Relaxed structures: Fe4GaGe3

One point defect at a time was put into Fe4GaGe3: Fe vacancy (next to 6 Fe, 2 Ga and 5 Ge); Ga vacancy; B interstitial. The perfect cell has 32 atoms. Its lattice was held, and the atoms relaxed.

A neutral Fe vacancy (next to 6 Fe, 2 Ga and 5 Ge) in Fe4GaGe3 (R3), 32-atom cell, spin-polarized, relaxed in PBEsol:
31
Lattice="0 -7.4866 -2.6882 -6.4836 -3.7433 2.6882 -6.4836 3.7433 -2.6882" pbc="T T T"
Ge -5.879 -5.277 -3.385
Ge -5.444 -2.451 -3.415
Ge -8.111 -3.46 -3.296
Fe -9.744 -1.883 -2.66
Fe -3.229 -1.836 -2.662
Ga -9.728 -5.643 -2.373
Ga -3.242 -5.625 -2.369
Ga -6.503 -0.029 -2.386
Fe -0.844 -5.122 -1.578
Fe -4.109 0.515 -1.567
Fe -10.482 -7.949 -1.547
Fe -3.973 -7.939 -1.506
Fe -7.383 -5.112 -1.526
Fe -11.351 -3.839 -1.524
Fe -4.824 -3.794 -1.539
Fe -8.119 1.818 -1.524
Ge -5.888 -9.036 -0.78
Ge -8.995 -3.346 -0.774
Ge -11.398 -1.637 -0.753
Ge -8.658 -0.669 -0.757
Ge -8.139 -7.244 -0.747
Ge -5.449 -6.162 -0.733
Ge -2.607 -3.462 -0.717
Ge -4.908 -1.617 -0.721
Ge -2.223 -0.548 -0.703
Fe -6.49 0.013 -0.01
Ga -6.532 -3.668 0.202
Fe -7.248 -6.041 1.16
Fe -4.11 -3.234 1.161
Fe -8.147 -1.957 1.182
Fe -6.488 -3.75 2.68

A neutral Fe vacancy (next to 6 Fe, 2 Ga and 5 Ge) in Fe4GaGe3 (R3), 32-atom cell, spin-polarized, relaxed in r2SCAN (doubtful):
31
Lattice="0 -7.5906 -2.7793 -6.5737 -3.7953 2.7793 -6.5737 3.7953 -2.7793" pbc="T T T"
Fe -6.578 -3.791 -5.53
Ge -5.968 -5.387 -3.565
Ge -5.502 -2.505 -3.539
Ge -8.178 -3.471 -3.382
Fe -6.594 -7.613 -2.745
Fe -3.291 -1.822 -2.718
Ga -9.85 -5.711 -2.373
Ga -3.298 -5.721 -2.401
Ga -6.612 -0.023 -2.39
Fe -0.792 -5.114 -1.677
Fe -4.109 0.53 -1.682
Fe -3.961 -8.156 -1.596
Fe -10.596 -8.126 -1.627
Fe -7.342 -5.127 -1.594
Fe -5.039 -3.901 -1.605
Fe -8.329 1.89 -1.586
Fe -11.577 -3.877 -1.546
Ge -5.954 -9.178 -0.823
Ge -8.258 -7.27 -0.782
Ge -5.512 -6.327 -0.753
Ge -2.698 -3.508 -0.762
Ge -9.073 -3.375 -0.842
Ge -5.009 -1.662 -0.763
Ge -11.567 -1.632 -0.807
Ge -8.784 -0.688 -0.818
Ge -2.232 -0.557 -0.744
Fe -3.333 -5.694 0.012
Ga -6.638 -3.737 0.308
Fe -7.352 -6.215 1.207
Fe -4.103 -3.23 1.206
Fe -8.328 -1.902 1.221

A neutral Ga vacancy in Fe4GaGe3 (R3), 32-atom cell, spin-polarized, relaxed in PBEsol:
{"group": "R3", "cell": {"a": 12.967, "c": 8.065}, "sites": [["Fe", "3a", 0, 0, 0.0099], ["Fe", "9b", 0.0442, 0.3396, 0.8112], ["Fe", "9b", 0.0476, 0.8394, 0.8098], ["Fe", "9b", 0.123, 0.1144, 0.4813], ["Fe", "9b", 0.1626, 0.7072, 0.8065], ["Fe", "9b", 0.1658, 0.8313, 0.3347], ["Ga", "9b", 0.1667, 0.3343, 0.038], ["Ge", "9b", 0.0216, 0.6376, 0.2409], ["Ge", "9b", 0.0229, 0.14, 0.2443], ["Ge", "9b", 0.0294, 0.215, 0.5804], ["Ge", "9b", 0.1873, 0.0471, 0.898]]}

A neutral Ga vacancy in Fe4GaGe3 (R3), 32-atom cell, spin-polarized, relaxed in r2SCAN (doubtful):
{"group": "R3", "cell": {"a": 13.147, "c": 8.338}, "sites": [["Fe", "3a", 0, 0, 0.0113], ["Fe", "9b", 0.0475, 0.3389, 0.8107], ["Fe", "9b", 0.049, 0.8354, 0.812], ["Fe", "9b", 0.1198, 0.1116, 0.4735], ["Fe", "9b", 0.1665, 0.715, 0.8045], ["Fe", "9b", 0.1681, 0.3369, 0.3388], ["Ga", "9b", 0.1666, 0.8322, 0.0452], ["Ge", "9b", 0.0238, 0.6387, 0.2404], ["Ge", "9b", 0.026, 0.1421, 0.2423], ["Ge", "9b", 0.0313, 0.215, 0.5807], ["Ge", "9b", 0.1858, 0.0458, 0.8965]]}

A neutral B interstitial in Fe4GaGe3 (R3), 32-atom cell, spin-polarized, relaxed in PBEsol:
{"group": "R3", "cell": {"a": 12.967, "c": 8.065}, "sites": [["B", "3a", 0, 0, 0.3256], ["Fe", "3a", 0, 0, 0.036], ["Fe", "9b", 0.0441, 0.3365, 0.8112], ["Fe", "9b", 0.0468, 0.8396, 0.8145], ["Fe", "9b", 0.1238, 0.1193, 0.4777], ["Fe", "9b", 0.1592, 0.7062, 0.8059], ["Fe", "9b", 0.1678, 0.8276, 0.3344], ["Ga", "3a", 0, 0, 0.7117], ["Ga", "9b", 0.1677, 0.8285, 0.037], ["Ge", "9b", 0.023, 0.6366, 0.2414], ["Ge", "9b", 0.0277, 0.1602, 0.2354], ["Ge", "9b", 0.0301, 0.2187, 0.5779], ["Ge", "9b", 0.1907, 0.4748, 0.5743]]}

A neutral B interstitial in Fe4GaGe3 (R3), 32-atom cell, spin-polarized, relaxed in r2SCAN (doubtful):
{"group": "R3", "cell": {"a": 13.147, "c": 8.338}, "sites": [["B", "3a", 0, 0, 0.3047], ["Fe", "3a", 0, 0, 0.0378], ["Fe", "9b", 0.0022, 0.3788, 0.4761], ["Fe", "9b", 0.0476, 0.8367, 0.8099], ["Fe", "9b", 0.1222, 0.1161, 0.474], ["Fe", "9b", 0.1628, 0.7092, 0.808], ["Fe", "9b", 0.1672, 0.8264, 0.3412], ["Ga", "3a", 0, 0, 0.7182], ["Ga", "9b", 0.1667, 0.8297, 0.0427], ["Ge", "9b", 0.0228, 0.6373, 0.2414], ["Ge", "9b", 0.0266, 0.1629, 0.2359], ["Ge", "9b", 0.0303, 0.2179, 0.5764], ["Ge", "9b", 0.1891, 0.0486, 0.9083]]}
